Relaxed structures from a DFT study of interstitial F in amorphous In-Ga-Zn oxide (In:Ga:Zn = 4:1:1)

They can include metastable forms and reference structures, such as a clean host or a free molecule. Learned potentials proposed many of the starting structures, and made any amorphous part.

A periodic cell (FGa12In48O102Zn12, charge -1), relaxed in r2SCAN:
175
Lattice="13.2307 0 0 0 13.2307 0 0 0 13.2307" pbc="T T T"
Ga 2.637 9.993 0.243
In 8.062 0.3 0.259
O 10.976 4.612 0.322
O 0.834 9.658 0.327
O 6.348 12.381 0.299
In 7.265 8.756 0.398
Ga 10.919 2.821 0.459
O 3.371 2.168 0.606
In 9.412 5.99 0.629
Ga 12.717 8.311 0.872
In 12.958 11.332 0.996
In 7.069 3.747 1.117
In 4.544 5.967 1.067
O 11.522 9.757 1.142
O 8.709 10.094 1.133
O 1.052 12.999 1.258
In 1.832 3.509 1.435
O 11.128 7.1 1.42
O 11.427 12.8 1.391
O 3.721 13.009 1.575
Zn 5.136 11.665 1.651
O 0.384 5.162 1.776
O 3.412 10.454 1.819
O 8.314 7.442 1.9
Ga 4.367 1.388 2.063
O 6.159 9.852 2.055
In 12.792 1.067 2.174
O 6.089 2.118 2.183
O 11.005 2.332 2.238
O 8.695 4.523 2.172
O 3.225 4.76 2.266
O 3.598 7.403 2.257
In 10.014 8.77 2.319
Zn 1.93 6.407 2.382
O 0.45 7.733 2.423
O 8.409 13.097 2.399
O 6.009 5.181 2.501
Zn 2.304 11.946 2.669
O 0.759 2.548 2.942
In 7.643 11.074 2.886
In 4.525 9.004 3.035
O 0.514 10.887 3.112
In 10.347 12.468 3.143
In 12.139 6.24 3.157
O 5.855 12.593 3.349
O 3.635 2.22 3.502
In 7.491 6.394 3.479
In 10.035 3.544 3.634
O 9.649 10.493 3.632
In 4.732 3.988 3.718
In 7.102 1.07 3.869
O 11.461 8.247 3.862
O 12.134 0.097 4
In 0.184 9.066 4.041
O 10.479 5.466 4.178
O 1.971 12.885 4.313
O 5.951 7.855 4.393
O 8.575 2.425 4.568
Zn 0.062 3.505 4.605
O 3.87 10.197 4.562
O 0.205 5.489 4.706
O 8.7 7.829 4.828
O 5.992 2.734 4.997
O 3.902 5.287 5.044
O 7.02 10.803 5.002
In 0.259 11.996 4.999
In 2.576 1.462 5.069
O 9.623 12.981 5.053
O 7.596 5.277 5.198
In 5.13 11.83 5.199
O 1.561 8.02 5.255
O 11.481 2.931 5.36
Zn 4.723 6.881 5.425
In 10.455 9.252 5.409
O 12.371 10.215 5.624
In 11.212 0.871 5.786
Ga 7.619 3.524 5.754
In 7.24 8.915 5.827
O 0.856 2.26 5.86
O 6.737 0.163 5.97
In 9.436 6.125 6.011
O 3.988 0.153 6.109
Ga 0.942 6.46 6.095
In 2.96 9.334 6.248
In 8.336 12.063 6.337
O 3.494 2.709 6.738
O 10.761 7.564 6.672
O 9.024 10.065 6.692
O 1.573 10.882 6.655
In 5.403 1.687 6.784
Zn 3.621 4.65 6.793
O 12.567 12.795 6.817
O 9.403 4.208 6.938
O 3.891 7.63 6.979
O 4.441 10.828 7.055
O 1.653 5.036 7.156
O 7.015 3.243 7.499
In 11.216 3.35 7.54
Zn 12.955 10.756 7.525
In 2.843 12.287 7.522
O 10.318 1.446 7.615
In 1.532 2.816 7.734
O 0.42 7.191 7.777
O 6.563 8.829 7.808
O 8.233 6.266 8.009
O 4.709 5.035 8.274
O 1.958 0.807 8.358
In 11.758 7.726 8.401
O 8.954 12.197 8.367
Ga 8.188 4.434 8.486
O 12.115 5.114 8.457
Zn 9.637 10.358 8.567
O 12.805 2.373 8.73
O 11.598 9.836 8.674
In 12.985 0.318 8.772
Ga 0.79 5.536 8.801
In 5.313 10.372 8.848
O 5.276 1.378 8.884
In 4.602 6.973 8.872
Ga 7.682 7.768 8.878
Ga 9.731 0.497 9.08
Zn 5.394 3.477 9.189
O 0.433 11.687 9.245
Zn 6.774 0.297 9.545
O 3.521 11.964 9.487
O 1.547 3.849 9.594
O 8.958 8.852 9.583
O 9.668 3.999 9.725
O 4.167 8.886 9.704
In 3.387 0.964 9.963
O 8.332 1.261 10.014
O 6.306 11.754 10.005
O 11.25 0.174 10.085
O 7.031 4.132 10.088
Ga 11.113 5.091 10.056
O 10.947 6.934 10.197
O 6.499 7.246 10.168
O 1.599 6.319 10.271
Zn 2.135 10.995 10.385
O 0.959 9.505 10.496
In 12.409 10.584 10.607
O 4.032 3.053 10.662
O 4.388 6.126 10.913
In 0.318 2.677 11.082
In 2.81 4.763 11.144
Ga 9.849 8.196 11.078
O 1.622 1.028 11.226
O 12.279 4.343 11.197
In 8.464 2.969 11.297
In 6.481 5.609 11.572
In 1.458 7.884 11.574
In 4.904 8.194 11.574
O 10.812 9.651 11.565
O 4.406 0.46 11.764
In 5.296 11.735 11.866
In 11.184 0.204 12.248
O 6.005 9.796 12.235
O 12.571 11.887 12.206
O 3.018 11.403 12.271
In 4.965 2.392 12.409
O 8.831 7.577 12.446
O 9.425 12.349 12.494
O 1.359 3.867 12.568
O 8.138 4.72 12.622
O 13.055 7.237 12.638
O 3.138 8.506 12.571
O 9.651 1.877 12.738
O 7.024 2.077 12.749
O 12.387 1.888 12.922
In 2.496 0.207 12.999
In 12.906 5.224 13.021
Zn 10.053 10.626 13.049
O 5.385 4.361 13.073
F 2.727 5.97 13.057
O 5.951 7.105 13.148

A periodic cell (FGa12In48O102Zn12, charge -1), relaxed in HSE06:
175
Lattice="13.2307 0 0 0 13.2307 0 0 0 13.2307" pbc="T T T"
Ga 2.638 10 0.242
In 8.047 0.298 0.267
O 10.977 4.615 0.254
O 6.342 12.375 0.294
Ga 10.913 2.826 0.435
In 7.269 8.741 0.397
O 0.84 9.689 0.36
O 3.375 2.181 0.613
In 9.412 5.969 0.629
Ga 12.737 8.322 0.881
In 12.943 11.346 0.988
In 7.075 3.733 1.11
In 4.57 5.953 1.084
O 11.529 9.751 1.138
O 8.712 10.064 1.124
O 1.041 13.004 1.245
In 1.837 3.538 1.436
O 11.136 7.089 1.421
O 11.435 12.805 1.419
O 3.715 13.032 1.596
Zn 5.136 11.686 1.666
O 0.391 5.184 1.762
O 3.425 10.464 1.815
O 8.321 7.415 1.911
Ga 4.357 1.413 2.072
O 8.735 4.449 2.106
O 6.175 9.842 2.07
In 12.79 1.059 2.204
O 6.092 2.106 2.184
O 11.043 2.359 2.213
O 3.238 4.765 2.278
O 3.635 7.407 2.255
In 10.024 8.759 2.296
Zn 1.947 6.431 2.355
O 0.455 7.745 2.436
O 8.405 13.076 2.399
O 6.032 5.172 2.514
Zn 2.287 11.958 2.668
O 0.752 2.56 2.905
In 7.65 11.06 2.888
In 4.531 9.018 3.031
O 0.513 10.888 3.13
In 10.342 12.454 3.145
In 12.148 6.246 3.155
O 5.868 12.578 3.367
O 3.645 2.237 3.521
In 7.448 6.448 3.504
In 10.026 3.534 3.604
O 9.647 10.483 3.612
In 4.742 3.996 3.73
In 7.095 1.065 3.866
O 11.461 8.253 3.852
O 12.124 0.087 4.008
In 0.179 9.071 4.048
O 10.508 5.435 4.164
O 1.954 12.899 4.322
O 5.954 7.864 4.418
O 8.575 2.419 4.546
Zn 0.069 3.506 4.599
O 3.897 10.183 4.579
O 0.198 5.502 4.712
O 8.694 7.823 4.843
O 5.999 2.724 4.996
O 7.031 10.803 5.011
In 0.255 11.998 5.001
O 9.628 12.97 5.048
In 2.598 1.456 5.078
O 3.962 5.288 5.07
O 7.646 5.255 5.155
In 5.146 11.823 5.213
O 1.537 8.039 5.289
O 11.491 2.905 5.357
In 10.462 9.242 5.399
Zn 4.724 6.903 5.472
O 12.37 10.215 5.621
Ga 7.625 3.515 5.739
In 11.203 0.86 5.783
O 0.901 2.287 5.849
In 7.261 8.927 5.835
O 6.743 0.16 5.97
In 9.454 6.105 5.986
O 3.999 0.145 6.108
Ga 0.921 6.464 6.109
In 2.955 9.35 6.252
In 8.343 12.065 6.329
O 10.752 7.555 6.66
O 9.046 10.074 6.67
O 1.585 10.896 6.673
In 5.412 1.685 6.784
O 3.506 2.694 6.755
Zn 3.605 4.636 6.799
O 12.566 12.8 6.808
O 9.426 4.216 6.947
O 3.893 7.67 7.008
O 4.443 10.838 7.069
O 1.645 5.04 7.163
O 7.03 3.247 7.482
In 11.229 3.34 7.51
Zn 12.953 10.76 7.527
In 2.856 12.3 7.528
O 10.321 1.444 7.606
In 1.535 2.802 7.738
O 0.382 7.169 7.792
O 6.59 8.848 7.805
O 8.218 6.257 7.993
O 4.695 5.045 8.278
O 1.958 0.805 8.369
In 11.729 7.72 8.391
O 8.944 12.195 8.352
Ga 8.193 4.433 8.482
O 12.107 5.082 8.452
Zn 9.625 10.342 8.557
O 12.811 2.363 8.691
O 11.594 9.821 8.671
In 12.964 0.322 8.758
Ga 0.773 5.516 8.807
In 5.317 10.351 8.842
O 5.265 1.382 8.878
In 4.584 6.963 8.895
Ga 7.67 7.747 8.874
Ga 9.711 0.502 9.064
Zn 5.381 3.486 9.195
O 0.389 11.701 9.262
O 3.495 11.98 9.489
Zn 6.753 0.294 9.553
O 1.545 3.838 9.595
O 8.95 8.828 9.575
O 4.194 8.875 9.718
O 9.649 4.01 9.751
In 3.383 0.962 9.975
O 8.32 1.258 10.011
O 6.267 11.745 10.006
O 11.229 0.187 10.066
O 7.023 4.127 10.087
Ga 11.113 5.076 10.051
O 10.94 6.924 10.181
O 6.489 7.227 10.163
O 1.609 6.315 10.261
Zn 2.107 11.036 10.403
O 0.945 9.531 10.521
In 12.386 10.577 10.606
O 4.028 3.057 10.679
O 4.383 6.121 10.923
In 0.33 2.687 11.104
In 2.805 4.763 11.143
Ga 9.841 8.18 11.072
O 12.331 4.383 11.168
O 1.64 1.047 11.253
In 8.446 2.968 11.297
In 1.454 7.889 11.538
O 10.787 9.647 11.543
In 6.472 5.599 11.571
In 4.899 8.185 11.591
O 4.411 0.463 11.767
In 5.292 11.726 11.873
In 11.157 0.216 12.214
O 12.501 11.87 12.21
O 5.991 9.784 12.255
O 3.024 11.418 12.286
In 4.96 2.394 12.414
O 8.843 7.567 12.456
O 3.116 8.521 12.545
O 9.418 12.365 12.518
O 1.36 3.884 12.578
O 8.12 4.72 12.61
O 9.626 1.885 12.742
O 13.094 7.25 12.655
O 12.349 1.893 12.838
O 7.01 2.067 12.751
In 2.511 0.219 13.015
In 12.905 5.242 13.015
Zn 10.049 10.627 13.037
O 5.396 4.353 13.088
F 2.767 5.956 13.075
O 5.952 7.099 13.147

A periodic cell (Ga12In48O102Zn12), relaxed in r2SCAN:
174
Lattice="13.2307 0 0 0 13.2307 0 0 0 13.2307" pbc="T T T"
In 8.072 0.291 0.242
O 10.96 4.642 0.184
Ga 2.626 9.91 0.211
O 0.817 9.706 0.28
O 6.36 12.373 0.289
Ga 10.933 2.864 0.448
In 7.291 8.776 0.4
O 3.371 2.157 0.591
In 9.408 6 0.601
Ga 12.757 8.342 0.803
In 12.947 11.367 0.954
In 7.104 3.718 1.121
In 4.661 5.972 1.129
O 11.531 9.771 1.086
O 8.724 10.123 1.108
O 1.06 13.005 1.224
O 11.165 7.106 1.344
In 1.862 3.527 1.383
O 11.429 12.849 1.352
Zn 5.145 11.655 1.637
O 3.732 13 1.569
O 0.403 5.173 1.722
O 3.417 10.427 1.768
O 8.348 7.452 1.897
Ga 4.379 1.383 2.053
O 8.739 4.505 2.13
O 6.176 9.851 2.059
In 12.809 1.089 2.151
O 6.099 2.116 2.189
O 11.049 2.397 2.22
O 3.232 4.825 2.191
O 3.606 7.416 2.195
In 10.043 8.796 2.267
Zn 1.927 6.432 2.424
O 0.455 7.752 2.38
O 8.417 13.111 2.379
O 6.053 5.178 2.546
Zn 2.3 11.912 2.631
O 0.792 2.568 2.884
In 7.651 11.09 2.884
In 4.528 9.01 3.021
In 12.118 6.265 3.113
O 0.497 10.9 3.073
In 10.355 12.483 3.113
O 5.861 12.599 3.334
O 3.635 2.27 3.456
In 7.507 6.452 3.499
In 10.034 3.562 3.635
O 9.66 10.507 3.604
In 4.763 3.993 3.747
O 11.448 8.255 3.823
In 7.125 1.07 3.871
O 12.129 0.12 3.969
In 0.169 9.083 4.002
O 10.462 5.499 4.165
O 1.967 12.877 4.26
O 5.931 7.878 4.402
Zn 0.063 3.512 4.543
O 3.846 10.201 4.533
O 8.565 2.459 4.579
O 0.229 5.501 4.606
O 8.675 7.858 4.835
In 2.577 1.456 4.996
O 5.995 2.731 5.007
O 7.016 10.819 4.994
In 0.249 12.01 4.964
O 9.605 13.001 5.017
O 3.965 5.281 5.107
O 7.576 5.305 5.201
O 1.572 8.016 5.185
In 5.119 11.823 5.176
O 11.473 2.952 5.315
In 10.438 9.273 5.378
Zn 4.738 6.908 5.472
O 12.355 10.223 5.584
In 11.202 0.887 5.759
O 0.852 2.235 5.76
Ga 7.602 3.554 5.77
In 7.229 8.949 5.847
O 6.729 0.17 5.95
In 9.415 6.15 6.009
Ga 0.921 6.467 6.023
O 3.962 0.144 6.067
In 2.93 9.336 6.218
In 8.337 12.089 6.329
O 10.743 7.587 6.64
O 1.539 10.884 6.622
O 3.485 2.715 6.703
O 9.018 10.091 6.683
In 5.369 1.657 6.752
Zn 3.604 4.656 6.849
O 12.547 12.801 6.785
O 9.357 4.227 6.937
O 3.85 7.627 7.014
O 4.396 10.818 7.032
O 1.598 5.014 7.071
O 6.923 3.369 7.521
In 11.181 3.365 7.482
Zn 12.911 10.785 7.492
In 2.804 12.293 7.484
O 10.238 1.464 7.554
In 1.497 2.792 7.643
O 0.385 7.205 7.693
O 6.519 8.877 7.814
O 8.202 6.307 8.022
O 1.953 0.816 8.348
O 12.082 5.145 8.419
In 11.736 7.752 8.366
O 8.888 12.224 8.385
O 12.772 2.389 8.522
Ga 8.184 4.488 8.507
O 4.32 4.972 8.591
O 11.551 9.862 8.647
Zn 9.57 10.361 8.574
In 12.969 0.356 8.74
Ga 0.751 5.537 8.697
O 5.31 1.311 8.833
In 5.233 10.365 8.845
Ga 7.58 7.782 8.897
Ga 9.715 0.534 9.05
In 4.376 6.988 8.966
Zn 5.467 3.422 9.127
O 0.408 11.721 9.217
O 3.502 11.961 9.447
Zn 6.824 0.219 9.497
O 1.478 3.817 9.525
O 8.879 8.854 9.594
O 9.669 4.031 9.736
O 4.066 8.911 9.789
In 3.417 0.934 9.932
O 8.315 1.287 9.994
Ga 11.129 5.106 10.044
O 1.818 6.388 9.989
O 6.284 11.707 9.999
O 11.243 0.242 10.05
O 7.021 4.164 10.096
O 6.345 7.214 10.132
O 10.956 6.957 10.18
O 0.918 9.529 10.412
Zn 2.111 11.012 10.356
O 4.109 2.963 10.616
In 12.372 10.622 10.566
In 2.919 4.687 10.797
O 12.396 4.424 11.132
Ga 9.832 8.204 11.05
O 1.663 1.075 11.238
In 0.418 2.746 11.179
O 4.318 6.136 11.19
In 8.467 2.979 11.29
In 1.464 7.873 11.365
O 10.795 9.664 11.527
In 6.461 5.609 11.596
In 4.867 8.203 11.645
O 4.397 0.431 11.766
In 5.303 11.725 11.863
In 11.19 0.258 12.215
O 3.031 11.322 12.234
O 12.56 11.928 12.161
O 5.975 9.787 12.275
In 4.974 2.374 12.415
O 8.814 7.582 12.42
O 9.437 12.377 12.449
O 1.552 4.128 12.504
O 8.124 4.722 12.615
O 13.145 7.264 12.568
O 3.041 8.306 12.636
O 9.689 1.895 12.717
O 7.039 2.071 12.747
O 12.442 1.97 12.91
In 2.522 0.168 12.985
In 12.9 5.281 12.998
Zn 10.055 10.654 13.007
O 5.397 4.343 13.122
O 5.995 7.115 13.182
